Relaxed structures from a DFT study of Co substituting for Al at the (112)[1-10] symmetric tilt grain boundary in θ-CuAl2

They can include metastable forms and reference structures, such as a clean host or a free molecule. Learned potentials proposed many of the starting structures, and made any amorphous part.

A periodic cell (Al91CoCu46), relaxed in r2SCAN with the first 26 atoms held:
138
Lattice="8.4873 4.8752 0 0 9.7504 0 0 0 24.1337" pbc="T T T"
Cu 2.206 10.492 0.028
Al 5.259 6.214 0.235
Cu 5.397 8.657 0.212
Al 5.373 11.349 0.301
Al 1.018 3.475 0.866
Al 1.043 8.431 1.056
Cu 7.33 7.245 1.544
Cu 3.241 7.186 1.645
Cu 7.439 12.091 1.563
Cu 3.236 2.311 1.651
Al 3.938 4.649 1.85
Al 6.684 4.675 1.794
Al 3.839 9.618 1.832
Al 6.823 9.653 1.849
Cu 1.075 7.252 22.241
Cu 5.279 7.357 22.188
Al 4.603 9.841 22.171
Cu 5.276 12.266 22.185
Cu 1.073 2.346 22.286
Al 7.438 8.477 22.813
Al 7.352 13.242 23.09
Al 3.236 3.047 23.456
Al 3.141 7.976 23.458
Al 8.261 5.855 23.911
Al 8.46 10.733 23.936
Cu 2.489 5.522 24.067
Al 1.074 1.112 2.418
Al 1.124 5.891 2.401
Al 5.324 7.303 3.099
Al 5.344 12.125 3.086
Al 2.415 3.538 3.819
Cu 3.229 6.02 3.809
Cu 7.438 6.037 3.765
Al 2.432 8.417 3.837
Al 8.24 8.427 3.81
Cu 3.213 10.895 3.838
Cu 7.489 10.928 3.808
Al 8.245 13.33 3.788
Al 5.35 4.737 4.47
Al 5.35 9.62 4.494
Al 1.084 1.224 5.234
Al 1.106 6.119 5.24
Al 4.003 2.394 5.877
Cu 3.222 4.835 5.885
Cu 7.472 4.841 5.892
Al 3.991 7.282 5.91
Al 6.717 7.285 5.904
Cu 3.219 9.711 5.921
Cu 7.471 9.724 5.899
Al 6.707 12.16 5.903
Al 1.079 3.572 6.536
Al 1.103 8.47 6.584
Al 5.363 4.879 7.301
Al 5.352 9.901 7.328
Cu 3.205 3.592 7.919
Al 2.39 6.159 7.914
Al 8.256 6.135 7.993
Cu 7.449 8.547 8.016
Cu 3.264 8.569 8.037
Al 2.453 10.974 8.03
Al 8.223 11.005 8.013
Cu 7.472 13.375 8.003
Al 5.348 7.264 8.652
Al 5.353 12.143 8.966
Al 1.131 3.859 9.335
Al 1.093 8.593 9.392
Al 3.971 4.959 9.73
Al 6.787 4.944 9.95
Al 6.711 9.857 9.985
Cu 3.186 2.515 10.135
Cu 3.201 7.303 10.128
Cu 7.415 7.37 10.248
Al 3.82 9.749 10.26
Cu 7.457 12.244 10.311
Al 1.066 1.279 10.736
Al 1.141 6.321 11.111
Al 5.218 6.544 11.437
Co 5.316 11.105 11.416
Cu 5.2 3.803 11.488
Cu 2.687 4.405 11.807
Al 0.26 3.839 11.896
Al 8.443 13.749 11.975
Cu 6.338 8.796 12.119
Al 3.075 7.96 12.443
Al 3.267 2.042 12.462
Al 7.335 11.108 12.765
Al 7.499 6.327 12.999
Al 4.704 9.87 13.632
Cu 1.167 2.525 13.721
Al 4.498 4.954 13.707
Cu 5.228 7.347 13.742
Cu 0.963 7.435 13.672
Cu 5.351 12.304 13.703
Al 1.78 5.112 13.924
Al 1.856 9.891 13.89
Al 7.416 8.745 14.461
Al 7.383 13.631 14.48
Al 3.188 2.467 15.235
Al 3.136 7.362 15.174
Al 0.25 1.321 15.842
Cu 5.266 3.74 15.818
Al 6.035 6.189 15.819
Cu 5.261 8.625 15.841
Al 6.012 11.059 15.846
Cu 1.024 3.733 15.852
Al 0.213 6.213 15.862
Cu 1.013 8.61 15.855
Al 3.142 5.011 16.508
Al 3.139 9.862 16.533
Al 7.378 8.541 17.26
Al 7.377 13.415 17.284
Al 1.786 2.474 17.934
Cu 1.018 4.92 17.93
Cu 5.259 4.936 17.923
Al 1.786 7.36 17.936
Al 4.498 7.37 17.938
Cu 1.01 9.793 17.941
Al 4.506 12.248 17.937
Cu 5.257 9.805 17.955
Al 7.382 6.197 18.573
Al 7.376 11.057 18.583
Al 3.144 4.85 19.354
Al 3.13 9.721 19.354
Cu 1.004 1.242 20.021
Al 0.198 3.617 19.986
Al 6.04 3.676 20.032
Cu 1.006 6.11 20.01
Cu 5.264 6.14 20.034
Al 0.219 8.499 20.004
Al 6.017 8.558 20.053
Cu 5.255 11.007 20.057
Al 3.132 2.501 20.688
Al 3.138 7.385 20.683
Al 7.377 5.939 21.372
Al 7.393 10.93 21.393
Al 1.722 4.748 21.912
Al 1.757 9.658 21.924
Al 4.55 4.926 22.068

A periodic cell (Al91CoCu46), relaxed in r2SCAN with the first 26 atoms held:
138
Lattice="8.4873 4.8752 0 0 9.7504 0 0 0 24.1337" pbc="T T T"
Cu 2.206 10.492 0.028
Al 5.259 6.214 0.235
Cu 5.397 8.657 0.212
Al 5.373 11.349 0.301
Al 1.018 3.475 0.866
Al 1.043 8.431 1.056
Cu 7.33 7.245 1.544
Cu 3.241 7.186 1.645
Cu 7.439 12.091 1.563
Cu 3.236 2.311 1.651
Al 3.938 4.649 1.85
Al 6.684 4.675 1.794
Al 3.839 9.618 1.832
Al 6.823 9.653 1.849
Cu 1.075 7.252 22.241
Cu 5.279 7.357 22.188
Al 4.603 9.841 22.171
Cu 5.276 12.266 22.185
Cu 1.073 2.346 22.286
Al 7.438 8.477 22.813
Al 7.352 13.242 23.09
Al 3.236 3.047 23.456
Al 3.141 7.976 23.458
Al 8.261 5.855 23.911
Al 8.46 10.733 23.936
Cu 2.489 5.522 24.067
Al 1.078 1.113 2.409
Al 1.125 5.886 2.395
Al 5.316 7.304 3.09
Al 5.341 12.134 3.077
Cu 7.436 6.051 3.744
Al 2.415 3.545 3.824
Cu 3.222 6.015 3.817
Al 2.435 8.417 3.827
Al 8.238 8.434 3.795
Cu 3.214 10.905 3.834
Cu 7.481 10.935 3.793
Al 8.245 13.337 3.772
Al 5.331 4.747 4.468
Al 5.339 9.625 4.471
Al 1.08 1.245 5.217
Al 1.1 6.094 5.216
Cu 7.453 4.871 5.846
Al 3.978 2.401 5.9
Cu 3.2 4.829 5.911
Al 3.964 7.28 5.916
Al 6.681 7.295 5.867
Cu 3.213 9.719 5.913
Cu 7.462 9.731 5.873
Al 6.684 12.18 5.859
Al 1.087 8.453 6.447
Al 1.079 3.568 6.536
Al 5.323 4.942 7.304
Al 5.34 9.812 7.297
Al 8.263 11.04 7.913
Cu 7.415 13.455 7.942
Cu 3.21 3.631 7.991
Al 2.457 6.105 7.998
Al 8.176 6.143 7.997
Cu 7.44 8.52 7.956
Cu 3.241 8.561 8.036
Al 2.468 10.978 8.036
Al 5.295 7.264 8.608
Al 5.354 12.17 8.603
Al 1.049 8.822 9.098
Al 1.064 3.587 9.304
Al 6.708 9.911 9.824
Cu 3.257 2.41 10.132
Al 3.844 4.863 10.097
Al 6.645 4.918 10.117
Cu 7.547 12.301 10.125
Cu 3.013 7.326 10.153
Cu 7.332 7.337 10.201
Al 1.025 5.962 10.541
Al 3.636 9.705 10.518
Al 1.129 1.417 10.985
Al 5.124 6.952 11.35
Al 5.382 11.758 11.355
Al 1.102 8.538 11.587
Al 8.416 8.764 11.865
Cu 5.905 9.217 11.977
Cu 3.059 5.969 12.327
Cu 7.124 13.407 12.307
Al 3.117 3.309 12.381
Co 3.339 8.419 12.538
Al 7.469 6.122 12.811
Al 7.398 11.022 13.201
Cu 1.055 2.458 13.58
Al 5.002 4.962 13.574
Cu 1.045 7.38 13.677
Cu 5.379 7.394 13.707
Cu 5.266 12.297 13.723
Al 1.523 4.948 13.84
Al 1.901 9.867 13.818
Al 4.548 9.907 13.906
Al 7.414 8.559 14.496
Al 7.434 13.594 14.652
Al 3.202 7.39 14.917
Al 3.157 2.451 15.13
Al 0.29 1.257 15.807
Cu 1.048 3.666 15.85
Cu 5.232 3.753 15.866
Al 0.243 6.18 15.877
Al 6.05 6.173 15.866
Cu 1.071 8.56 15.86
Cu 5.308 8.573 15.897
Al 6.044 11.071 15.884
Al 3.144 5.089 16.464
Al 3.166 9.842 16.532
Al 7.407 8.512 17.304
Al 7.382 13.393 17.35
Al 1.791 2.445 17.932
Cu 1.04 4.896 17.921
Al 1.808 7.333 17.943
Cu 1.029 9.766 17.934
Cu 5.255 4.921 17.966
Al 4.513 7.359 17.957
Cu 5.277 9.801 17.974
Al 4.504 12.239 17.956
Al 7.393 6.167 18.593
Al 7.398 11.033 18.599
Al 3.145 4.839 19.351
Al 3.148 9.715 19.359
Cu 1.018 1.223 20.019
Al 0.214 3.6 19.984
Cu 1.013 6.096 20.013
Al 0.225 8.482 20.01
Al 6.04 3.671 20.05
Cu 5.268 6.138 20.051
Al 6.039 8.553 20.069
Cu 5.265 11.001 20.069
Al 3.134 2.493 20.691
Al 3.136 7.373 20.686
Al 7.39 5.95 21.377
Al 7.399 10.928 21.4
Al 1.732 4.744 21.909
Al 1.756 9.654 21.928
Al 4.549 4.926 22.079

A periodic cell (Al91CoCu46), relaxed in r2SCAN with the first 26 atoms held:
138
Lattice="8.4873 4.8752 0 0 9.7504 0 0 0 24.1337" pbc="T T T"
Cu 2.206 10.492 0.028
Al 5.259 6.214 0.235
Cu 5.397 8.657 0.212
Al 5.373 11.349 0.301
Al 1.018 3.475 0.866
Al 1.043 8.431 1.056
Cu 7.33 7.245 1.544
Cu 3.241 7.186 1.645
Cu 7.439 12.091 1.563
Cu 3.236 2.311 1.651
Al 3.938 4.649 1.85
Al 6.684 4.675 1.794
Al 3.839 9.618 1.832
Al 6.823 9.653 1.849
Cu 1.075 7.252 22.241
Cu 5.279 7.357 22.188
Al 4.603 9.841 22.171
Cu 5.276 12.266 22.185
Cu 1.073 2.346 22.286
Al 7.438 8.477 22.813
Al 7.352 13.242 23.09
Al 3.236 3.047 23.456
Al 3.141 7.976 23.458
Al 8.261 5.855 23.911
Al 8.46 10.733 23.936
Cu 2.489 5.522 24.067
Al 1.086 1.115 2.417
Al 1.129 5.885 2.403
Al 5.322 7.296 3.096
Al 5.344 12.132 3.085
Al 2.425 3.537 3.837
Cu 3.229 6.008 3.823
Cu 7.451 6.044 3.755
Al 2.441 8.412 3.838
Al 8.252 8.434 3.795
Cu 3.224 10.897 3.842
Cu 7.489 10.935 3.808
Al 8.253 13.335 3.786
Al 5.353 4.736 4.478
Al 5.352 9.617 4.48
Al 1.097 1.233 5.237
Al 1.12 6.114 5.249
Al 4.001 2.384 5.921
Cu 3.234 4.812 5.92
Cu 7.48 4.853 5.871
Al 3.996 7.255 5.912
Al 6.716 7.296 5.883
Cu 3.223 9.7 5.917
Cu 7.48 9.743 5.886
Al 6.721 12.183 5.906
Al 1.118 3.58 6.558
Al 1.091 8.467 6.598
Al 5.373 4.918 7.316
Al 5.35 9.797 7.312
Al 8.251 6.161 7.942
Cu 3.259 3.64 8.04
Al 2.474 6.061 8.012
Cu 3.201 8.483 7.994
Cu 7.508 8.555 7.959
Al 2.439 10.957 8.005
Al 8.284 11.056 7.979
Cu 7.482 13.45 8.018
Al 5.401 7.26 8.6
Al 5.383 12.147 8.654
Al 1.132 3.795 9.378
Al 1.112 8.674 9.501
Al 6.76 9.882 9.875
Al 4.001 9.672 9.967
Cu 3.186 2.364 10.125
Al 7.121 5.021 10.125
Cu 3.295 7.198 10.078
Al 4.101 4.748 10.155
Cu 7.476 7.467 10.185
Cu 7.418 12.249 10.243
Al 1.106 6.337 11.003
Al 1.145 1.319 11.068
Al 5.38 6.807 11.337
Al 5.177 11.511 11.401
Co 0.257 8.951 11.842
Al 0.124 3.961 11.876
Al 2.71 8.523 12.041
Cu 6.212 3.979 12.057
Cu 6.144 9.17 12.115
Al 3.114 3.291 12.373
Cu 3.217 6.112 12.367
Al 7.462 11.305 12.75
Al 7.536 6.125 12.877
Cu 1.091 7.324 13.61
Cu 1.034 2.599 13.667
Cu 5.3 7.402 13.675
Cu 5.214 12.237 13.732
Al 1.543 9.936 13.771
Al 4.353 9.876 13.808
Al 1.762 4.997 13.944
Al 4.733 4.977 13.852
Al 7.441 13.528 14.348
Al 7.357 8.751 14.415
Al 3.157 7.338 15.032
Al 3.13 2.473 15.137
Al 0.242 1.318 15.845
Al 0.197 6.2 15.829
Cu 1.023 8.575 15.799
Cu 5.232 8.597 15.828
Al 5.992 11.044 15.844
Cu 0.997 3.72 15.866
Cu 5.285 3.72 15.87
Al 6.059 6.209 15.875
Al 3.151 5.034 16.52
Al 3.121 9.869 16.491
Al 7.397 13.396 17.236
Al 7.353 8.535 17.26
Al 1.792 2.465 17.923
Cu 1.008 4.913 17.923
Al 1.772 7.341 17.91
Al 4.489 7.358 17.942
Cu 1.014 9.776 17.904
Al 4.497 12.234 17.947
Cu 5.268 4.92 17.951
Cu 5.243 9.796 17.951
Al 7.386 6.181 18.567
Al 7.37 11.048 18.578
Al 3.129 9.72 19.339
Al 3.138 4.849 19.352
Cu 1.006 1.227 20.004
Al 0.201 3.606 19.985
Al 6.039 3.669 20.04
Cu 0.998 6.107 20.003
Cu 5.264 6.137 20.042
Al 0.218 8.493 19.986
Al 6.023 8.556 20.052
Cu 5.257 10.999 20.059
Al 3.13 2.499 20.68
Al 3.133 7.38 20.674
Al 7.386 5.945 21.369
Al 7.393 10.929 21.393
Al 1.724 4.749 21.907
Al 1.756 9.656 21.918
Al 4.548 4.924 22.074

A periodic cell (Al91CoCu46, net moment 0.5 μB), relaxed in r2SCAN with the first 26 atoms held:
138
Lattice="8.4873 4.8752 0 0 9.7504 0 0 0 24.1337" pbc="T T T"
Cu 2.206 10.492 0.028
Al 5.259 6.214 0.235
Cu 5.397 8.657 0.212
Al 5.373 11.349 0.301
Al 1.018 3.475 0.866
Al 1.043 8.431 1.056
Cu 7.33 7.245 1.544
Cu 3.241 7.186 1.645
Cu 7.439 12.091 1.563
Cu 3.236 2.311 1.651
Al 3.938 4.649 1.85
Al 6.684 4.675 1.794
Al 3.839 9.618 1.832
Al 6.823 9.653 1.849
Cu 1.075 7.252 22.241
Cu 5.279 7.357 22.188
Al 4.603 9.841 22.171
Cu 5.276 12.266 22.185
Cu 1.073 2.346 22.286
Al 7.438 8.477 22.813
Al 7.352 13.242 23.09
Al 3.236 3.047 23.456
Al 3.141 7.976 23.458
Al 8.261 5.855 23.911
Al 8.46 10.733 23.936
Cu 2.489 5.522 24.067
Al 1.085 1.113 2.415
Al 1.123 5.886 2.403
Al 5.32 7.295 3.098
Al 5.344 12.131 3.083
Cu 7.448 6.045 3.75
Al 2.417 3.541 3.834
Cu 3.222 6.009 3.818
Al 2.439 8.412 3.833
Al 8.242 8.432 3.802
Cu 3.222 10.9 3.842
Cu 7.481 10.93 3.81
Al 8.249 13.331 3.783
Al 5.345 4.741 4.476
Al 5.347 9.616 4.483
Al 1.091 1.235 5.232
Al 1.108 6.104 5.242
Al 3.989 2.394 5.918
Cu 3.218 4.818 5.912
Cu 7.47 4.859 5.861
Al 3.99 7.259 5.909
Al 6.7 7.286 5.886
Cu 3.226 9.702 5.917
Cu 7.461 9.723 5.895
Al 6.702 12.18 5.888
Al 1.089 8.46 6.536
Al 1.097 3.577 6.556
Al 5.348 5 7.304
Al 5.343 9.757 7.34
Al 8.266 11.047 7.931
Cu 3.239 3.655 8.025
Al 2.447 6.078 8
Al 8.244 6.141 7.976
Cu 3.226 8.482 7.99
Cu 7.466 8.503 7.974
Al 2.443 10.972 7.988
Cu 7.445 13.453 7.987
Al 5.351 12.144 8.623
Al 5.328 7.255 8.915
Al 1.099 8.723 9.303
Al 1.087 3.668 9.353
Al 6.794 9.897 9.851
Al 6.714 5.029 9.979
Al 3.897 9.694 10.03
Cu 3.227 2.372 10.117
Al 3.916 4.824 10.139
Cu 3.132 7.284 10.134
Cu 7.401 12.3 10.214
Cu 7.441 7.386 10.252
Al 0.993 6.142 10.656
Al 1.172 1.397 11.053
Co 5.274 6.353 11.375
Al 5.25 11.528 11.408
Al 0.338 8.732 11.843
Cu 5.818 8.883 11.773
Al 8.481 8.833 11.912
Cu 6.402 3.975 12.125
Cu 2.959 5.856 12.21
Al 3.35 8.244 12.335
Al 3.072 3.213 12.381
Al 7.304 6.284 12.709
Al 7.477 11.172 12.973
Cu 0.988 2.467 13.614
Cu 1.202 7.357 13.643
Al 4.752 5.043 13.66
Cu 5.296 7.443 13.72
Cu 5.242 12.293 13.729
Al 1.884 9.916 13.841
Al 4.631 9.942 13.85
Al 1.687 4.931 13.958
Al 7.43 13.627 14.441
Al 7.388 8.693 14.462
Al 3.14 2.479 15.129
Al 3.197 7.325 15.171
Al 0.237 1.273 15.809
Cu 5.256 3.76 15.842
Al 0.241 6.191 15.845
Cu 1.042 8.582 15.803
Cu 1.002 3.662 15.872
Al 6.027 6.198 15.861
Cu 5.281 8.616 15.868
Al 6.066 11.098 15.867
Al 3.135 4.988 16.525
Al 3.147 9.88 16.516
Al 7.378 8.525 17.294
Al 7.386 13.405 17.253
Al 1.793 2.448 17.936
Cu 1.017 4.899 17.934
Al 1.785 7.337 17.917
Al 4.506 7.372 17.949
Cu 1.018 9.769 17.91
Al 4.499 12.248 17.945
Cu 5.256 4.923 17.95
Cu 5.266 9.82 17.957
Al 7.386 6.167 18.573
Al 7.387 11.061 18.584
Al 3.137 9.723 19.345
Al 3.139 4.842 19.362
Cu 1.006 1.223 20.009
Al 0.206 3.603 19.991
Al 6.036 3.672 20.038
Cu 1.007 6.108 20.009
Cu 5.263 6.143 20.041
Al 0.217 8.492 19.988
Al 6.03 8.562 20.06
Cu 5.261 11.004 20.064
Al 3.13 2.494 20.686
Al 3.134 7.384 20.68
Al 7.384 5.942 21.371
Al 7.395 10.927 21.395
Al 1.726 4.747 21.91
Al 1.752 9.653 21.922
Al 4.547 4.925 22.072

A periodic cell (Al91CoCu46), relaxed in r2SCAN with the first 26 atoms held:
138
Lattice="8.4873 4.8752 0 0 9.7504 0 0 0 24.1337" pbc="T T T"
Cu 2.206 10.492 0.028
Al 5.259 6.214 0.235
Cu 5.397 8.657 0.212
Al 5.373 11.349 0.301
Al 1.018 3.475 0.866
Al 1.043 8.431 1.056
Cu 7.33 7.245 1.544
Cu 3.241 7.186 1.645
Cu 7.439 12.091 1.563
Cu 3.236 2.311 1.651
Al 3.938 4.649 1.85
Al 6.684 4.675 1.794
Al 3.839 9.618 1.832
Al 6.823 9.653 1.849
Cu 1.075 7.252 22.241
Cu 5.279 7.357 22.188
Al 4.603 9.841 22.171
Cu 5.276 12.266 22.185
Cu 1.073 2.346 22.286
Al 7.438 8.477 22.813
Al 7.352 13.242 23.09
Al 3.236 3.047 23.456
Al 3.141 7.976 23.458
Al 8.261 5.855 23.911
Al 8.46 10.733 23.936
Cu 2.489 5.522 24.067
Al 1.077 1.113 2.414
Al 1.121 5.889 2.404
Al 5.314 7.29 3.101
Al 5.338 12.126 3.082
Al 2.409 3.535 3.834
Cu 3.215 5.997 3.824
Cu 7.44 6.039 3.754
Al 2.43 8.403 3.828
Al 8.234 8.426 3.81
Cu 3.207 10.897 3.84
Cu 7.473 10.922 3.81
Al 8.242 13.324 3.779
Al 5.329 4.732 4.472
Al 5.331 9.608 4.484
Al 1.079 1.23 5.238
Al 1.092 6.086 5.243
Al 3.962 2.374 5.928
Cu 3.191 4.803 5.927
Cu 7.455 4.851 5.86
Al 3.97 7.243 5.912
Al 6.699 7.282 5.895
Cu 3.205 9.686 5.909
Cu 7.447 9.712 5.895
Al 6.676 12.159 5.879
Al 1.081 8.437 6.525
Al 1.058 3.57 6.606
Al 5.313 4.901 7.291
Al 5.338 9.778 7.329
Cu 7.449 13.398 7.943
Cu 3.159 3.621 8.03
Al 2.393 6.068 8.011
Al 8.237 6.137 7.978
Cu 3.207 8.476 7.999
Cu 7.451 8.533 8.015
Al 2.429 10.938 8.008
Al 8.212 11.017 7.963
Al 5.34 7.242 8.633
Al 5.332 12.125 8.628
Al 1.084 8.668 9.307
Al 1.026 3.71 9.524
Al 6.631 4.95 9.836
Al 4.072 9.688 9.971
Cu 3.204 2.343 10.121
Al 3.816 4.79 10.106
Cu 3.136 7.262 10.131
Al 7.03 9.859 10.086
Cu 7.386 7.302 10.231
Cu 7.422 12.331 10.219
Al 1.002 6.074 10.956
Al 1.138 1.568 11.208
Al 5.259 6.637 11.361
Al 5.24 11.633 11.371
Al 0.266 8.841 11.812
Co 8.392 8.894 11.944
Cu 5.804 9.085 11.961
Cu 6.331 4.142 12.111
Al 3.227 8.454 12.281
Al 3.054 3.334 12.353
Cu 3.089 6.017 12.373
Al 7.468 11.087 12.824
Al 7.446 6.352 12.863
Cu 1.064 2.499 13.649
Cu 1.153 7.437 13.602
Al 1.355 4.963 13.658
Cu 5.218 7.414 13.7
Cu 5.294 12.308 13.703
Al 4.673 4.986 13.872
Al 1.816 9.959 13.865
Al 4.534 9.993 13.931
Al 7.38 8.707 14.322
Al 7.437 13.565 14.418
Al 3.164 2.523 15.113
Al 3.165 7.329 15.14
Al 0.248 1.331 15.818
Cu 1.042 3.743 15.811
Al 0.312 6.207 15.818
Cu 1.048 8.606 15.805
Cu 5.299 8.627 15.848
Cu 5.298 3.737 15.88
Al 6.057 6.223 15.876
Al 6.117 11.093 15.875
Al 3.167 5.022 16.523
Al 3.167 9.902 16.515
Al 7.411 8.549 17.222
Al 7.417 13.414 17.263
Al 1.798 2.481 17.91
Cu 1.039 4.914 17.916
Al 1.799 7.357 17.912
Al 4.512 7.375 17.942
Cu 1.035 9.802 17.897
Cu 5.284 4.932 17.966
Cu 5.287 9.818 17.955
Al 4.515 12.25 17.952
Al 7.4 6.203 18.567
Al 7.407 11.063 18.575
Al 3.15 9.729 19.343
Al 3.157 4.856 19.357
Cu 1.019 1.236 20.001
Al 0.218 3.616 19.976
Al 6.053 3.679 20.049
Cu 1.018 6.114 20.002
Cu 5.278 6.153 20.045
Al 0.23 8.5 19.98
Al 6.041 8.565 20.058
Cu 5.273 11.007 20.061
Al 3.138 2.5 20.681
Al 3.142 7.393 20.679
Al 7.396 5.944 21.368
Al 7.405 10.931 21.39
Al 1.73 4.75 21.905
Al 1.752 9.658 21.921
Al 4.55 4.928 22.071

A periodic cell (Al91CoCu46), relaxed in r2SCAN with the first 26 atoms held:
138
Lattice="8.4873 4.8752 0 0 9.7504 0 0 0 24.1337" pbc="T T T"
Cu 2.206 10.492 0.028
Al 5.259 6.214 0.235
Cu 5.397 8.657 0.212
Al 5.373 11.349 0.301
Al 1.018 3.475 0.866
Al 1.043 8.431 1.056
Cu 7.33 7.245 1.544
Cu 3.241 7.186 1.645
Cu 7.439 12.091 1.563
Cu 3.236 2.311 1.651
Al 3.938 4.649 1.85
Al 6.684 4.675 1.794
Al 3.839 9.618 1.832
Al 6.823 9.653 1.849
Cu 1.075 7.252 22.241
Cu 5.279 7.357 22.188
Al 4.603 9.841 22.171
Cu 5.276 12.266 22.185
Cu 1.073 2.346 22.286
Al 7.438 8.477 22.813
Al 7.352 13.242 23.09
Al 3.236 3.047 23.456
Al 3.141 7.976 23.458
Al 8.261 5.855 23.911
Al 8.46 10.733 23.936
Cu 2.489 5.522 24.067
Al 1.088 1.111 2.413
Al 1.135 5.885 2.398
Al 5.323 7.309 3.093
Al 5.346 12.142 3.081
Cu 7.449 6.056 3.745
Al 2.427 3.555 3.837
Cu 3.233 6.026 3.819
Al 2.445 8.427 3.846
Al 8.254 8.444 3.788
Cu 3.227 10.909 3.844
Cu 7.493 10.949 3.796
Al 8.259 13.349 3.775
Al 5.347 4.753 4.472
Al 5.354 9.629 4.478
Al 1.101 1.256 5.228
Al 1.118 6.148 5.237
Al 3.992 2.425 5.913
Cu 3.224 4.866 5.925
Cu 7.478 4.88 5.85
Al 3.985 7.295 5.931
Al 6.705 7.316 5.868
Cu 3.232 9.732 5.933
Cu 7.485 9.753 5.867
Al 6.71 12.195 5.876
Al 1.11 3.608 6.537
Al 1.114 8.494 6.578
Al 5.361 4.978 7.304
Al 5.362 9.834 7.305
Al 8.295 6.194 7.925
Cu 3.239 3.688 8.012
Al 2.44 6.158 8.027
Cu 7.48 8.57 7.957
Al 2.476 11.013 8.021
Al 8.253 11.056 7.955
Cu 7.486 13.464 7.951
Cu 3.231 8.581 8.051
Al 5.347 7.327 8.637
Al 5.361 12.179 8.611
Al 1.115 3.83 9.324
Al 1.081 8.733 9.41
Al 6.772 5.081 9.861
Al 6.709 9.882 9.878
Cu 3.229 2.5 10.111
Al 3.956 4.959 10.054
Cu 7.396 12.312 10.138
Cu 3.182 7.369 10.173
Cu 7.502 7.433 10.177
Al 3.855 9.792 10.23
Al 1.058 6.314 10.934
Al 1.19 1.331 11.117
Al 5.318 6.916 11.349
Al 5.348 11.621 11.404
Al 0.217 3.946 11.817
Al 8.392 13.643 11.934
Cu 5.931 4.351 11.993
Cu 6.317 9.05 12.134
Al 3.208 3.624 12.283
Cu 3.16 6.297 12.442
Al 2.583 8.783 12.364
Co 3.252 11.053 12.385
Al 7.459 6.266 12.988
Al 7.427 11.068 13.147
Cu 1.143 2.507 13.535
Cu 1.008 7.377 13.632
Cu 5.299 7.409 13.732
Cu 5.269 12.36 13.699
Al 4.606 9.862 13.842
Al 1.665 5.014 13.908
Al 4.589 5.074 14.039
Al 7.404 8.64 14.483
Al 7.381 13.595 14.5
Al 3.152 2.34 14.954
Al 3.13 7.355 15.043
Al 0.399 1.216 15.665
Cu 1.046 3.645 15.82
Cu 1.038 8.534 15.819
Cu 5.261 3.695 15.909
Al 0.214 6.161 15.862
Al 6.146 6.218 15.933
Cu 5.239 8.597 15.887
Al 6.02 11.06 15.885
Al 3.138 5.002 16.508
Al 3.133 9.863 16.521
Al 7.393 8.507 17.269
Al 7.389 13.37 17.298
Al 1.775 2.429 17.912
Cu 1.024 4.87 17.909
Al 1.778 7.316 17.923
Cu 1.012 9.753 17.894
Cu 5.257 4.914 17.966
Al 4.493 7.351 17.965
Cu 5.262 9.783 17.984
Al 4.481 12.218 17.965
Al 7.395 6.159 18.571
Al 7.385 11.02 18.597
Al 3.129 9.71 19.341
Al 3.141 4.835 19.359
Cu 1.006 1.208 20.002
Al 0.21 3.589 19.984
Al 6.046 3.66 20.043
Cu 1.006 6.084 20.003
Al 0.226 8.473 19.99
Cu 5.266 6.129 20.053
Al 6.034 8.544 20.065
Cu 5.258 10.993 20.072
Al 3.125 2.484 20.686
Al 3.13 7.371 20.678
Al 7.388 5.944 21.372
Al 7.399 10.929 21.399
Al 1.727 4.742 21.908
Al 1.753 9.651 21.921
Al 4.554 4.921 22.079
